Relaxed surfaces of Co9Ge4B2 (I-42m)

Miller indices refer to the conventional cell with roughly a = 8.7 Å, c = 4.3 Å. A slab's termination, or an adsorbate's site, needn't be the most stable one. Unless it was free, the lattice is the bulk crystal's, which may come from another functional.

A (110) slab with H added as an adsorbate (B8Co36Ge16H, net moment 36.9 μB), relaxed in r2SCAN with the first 36 atoms held:
61
Lattice="2.1343 6.1278 0 -8.5372 0 0 0 0 24.8968" pbc="T T F"
Ge -5.548 2.007 5.653
Ge -1.28 2.007 5.653
Ge -3.414 4.121 5.653
Ge 0.854 4.121 5.653
Co -4.559 0 6.047
Co -0.291 0 6.047
Co -7.517 2.308 7.141
Co -3.248 2.308 7.141
Co -5.383 3.82 7.141
Co -1.114 3.82 7.141
Ge -7.154 0 7.588
Ge -2.885 0 7.588
Co -5.299 1.422 8.085
Co -1.03 1.422 8.085
Co -3.164 4.706 8.085
Co 1.104 4.706 8.085
B -6.403 3.064 8.824
B -4.269 3.064 8.824
B -2.134 3.064 8.824
B 0 3.064 8.824
Co -7.437 1.379 9.583
Co -3.168 1.379 9.583
Co -5.303 4.749 9.583
Co -1.034 4.749 9.583
Ge -5.128 0 10.002
Ge -0.859 0 10.002
Co -5.369 2.305 10.509
Co -1.1 2.305 10.509
Co -3.235 3.823 10.509
Co 1.034 3.823 10.509
Co -6.403 0 11.888
Co -2.134 0 11.888
Ge -7.678 1.886 11.888
Ge -3.409 1.886 11.888
Ge -5.543 4.242 11.888
Ge -1.275 4.242 11.888
Co -1.11 2.282 13.248
Co -5.365 2.299 13.252
Co -3.225 3.812 13.284
Co 1.041 3.8 13.301
Ge -3.029 6.119 13.791
Ge 1.23 6.103 13.801
Co -7.439 1.332 14.212
Co -3.176 1.328 14.203
Co -5.293 4.812 14.207
Co -1.032 4.784 14.212
B -4.299 3.027 14.896
B -0.069 2.998 14.89
B -6.335 3.073 14.902
B -2.08 3.061 14.909
Co -5.301 1.318 15.776
Co -1.062 1.298 15.767
Co -3.161 4.787 15.798
Co 1.122 4.815 15.814
Ge -7.423 0.048 16.411
Ge -3.17 0.03 16.401
Co -7.441 2.422 16.44
Co -3.175 2.427 16.477
Co -1.019 3.73 16.535
Co -5.288 3.755 16.501
H 0.583 3.831 17.208

A (110) slab with H added as an adsorbate (B8Co36Ge16H, net moment 36.9 μB), relaxed in r2SCAN with the first 36 atoms held:
61
Lattice="2.1343 6.1278 0 -8.5372 0 0 0 0 24.8968" pbc="T T F"
Ge -5.548 2.007 5.653
Ge -1.28 2.007 5.653
Ge -3.414 4.121 5.653
Ge 0.854 4.121 5.653
Co -4.559 0 6.047
Co -0.291 0 6.047
Co -7.517 2.308 7.141
Co -3.248 2.308 7.141
Co -5.383 3.82 7.141
Co -1.114 3.82 7.141
Ge -7.154 0 7.588
Ge -2.885 0 7.588
Co -5.299 1.422 8.085
Co -1.03 1.422 8.085
Co -3.164 4.706 8.085
Co 1.104 4.706 8.085
B -6.403 3.064 8.824
B -4.269 3.064 8.824
B -2.134 3.064 8.824
B 0 3.064 8.824
Co -7.437 1.379 9.583
Co -3.168 1.379 9.583
Co -5.303 4.749 9.583
Co -1.034 4.749 9.583
Ge -5.128 0 10.002
Ge -0.859 0 10.002
Co -5.369 2.305 10.509
Co -1.1 2.305 10.509
Co -3.235 3.823 10.509
Co 1.034 3.823 10.509
Co -6.403 0 11.888
Co -2.134 0 11.888
Ge -7.678 1.886 11.888
Ge -3.409 1.886 11.888
Ge -5.543 4.242 11.888
Ge -1.275 4.242 11.888
Co 1.026 3.828 13.25
Co -5.355 2.323 13.301
Co -1.092 2.312 13.278
Co -3.224 3.833 13.262
Ge -5.164 0.015 13.798
Ge -0.906 0.01 13.795
Co -7.424 1.312 14.209
Co -3.175 1.336 14.217
Co -5.309 4.793 14.214
Co -1.037 4.81 14.201
B 0.028 3.035 14.909
B -6.476 3.124 14.887
B -4.203 3.08 14.905
B -2.122 3.096 14.905
Co -5.322 1.333 15.805
Co -1.013 1.337 15.774
Co -3.165 4.828 15.78
Co 1.06 4.793 15.76
Co -5.318 3.708 16.447
Ge -5.351 6.077 16.397
Ge -0.993 6.121 16.421
Co -7.405 2.354 16.547
Co -3.16 2.416 16.484
Co -1.025 3.72 16.487
H -5.848 2.349 17.273

A (110) slab with S added as an adsorbate (B8Co36Ge16S, net moment 36.1 μB), relaxed in r2SCAN with the first 36 atoms held:
61
Lattice="2.1343 6.1278 0 -8.5372 0 0 0 0 24.8968" pbc="T T F"
Ge -5.548 2.007 5.653
Ge -1.28 2.007 5.653
Ge -3.414 4.121 5.653
Ge 0.854 4.121 5.653
Co -4.559 0 6.047
Co -0.291 0 6.047
Co -7.517 2.308 7.141
Co -3.248 2.308 7.141
Co -5.383 3.82 7.141
Co -1.114 3.82 7.141
Ge -7.154 0 7.588
Ge -2.885 0 7.588
Co -5.299 1.422 8.085
Co -1.03 1.422 8.085
Co -3.164 4.706 8.085
Co 1.104 4.706 8.085
B -6.403 3.064 8.824
B -4.269 3.064 8.824
B -2.134 3.064 8.824
B 0 3.064 8.824
Co -7.437 1.379 9.583
Co -3.168 1.379 9.583
Co -5.303 4.749 9.583
Co -1.034 4.749 9.583
Ge -5.128 0 10.002
Ge -0.859 0 10.002
Co -5.369 2.305 10.509
Co -1.1 2.305 10.509
Co -3.235 3.823 10.509
Co 1.034 3.823 10.509
Co -6.403 0 11.888
Co -2.134 0 11.888
Ge -7.678 1.886 11.888
Ge -3.409 1.886 11.888
Ge -5.543 4.242 11.888
Ge -1.275 4.242 11.888
Co -5.379 2.288 13.251
Co -1.085 2.297 13.255
Co -3.225 3.8 13.297
Co 1.044 3.815 13.284
Ge -3.039 6.111 13.779
Ge 1.256 6.11 13.793
Co -7.432 1.342 14.205
Co -3.17 1.291 14.172
Co -5.276 4.779 14.23
Co -1.045 4.775 14.227
B -4.338 2.965 14.895
B -2.061 3.016 14.899
B -6.343 3.083 14.921
B -0.02 3.07 14.934
Co -1.003 1.358 15.743
Co -5.352 1.284 15.776
Co 1.111 4.74 15.759
Co -3.143 4.831 15.776
Ge -3.003 0.005 16.338
Ge -7.552 0.018 16.384
Co -3.185 2.319 16.41
Co -7.439 2.428 16.484
Co -5.222 3.745 16.583
Co -1.155 3.762 16.611
S -3.227 3.866 17.826
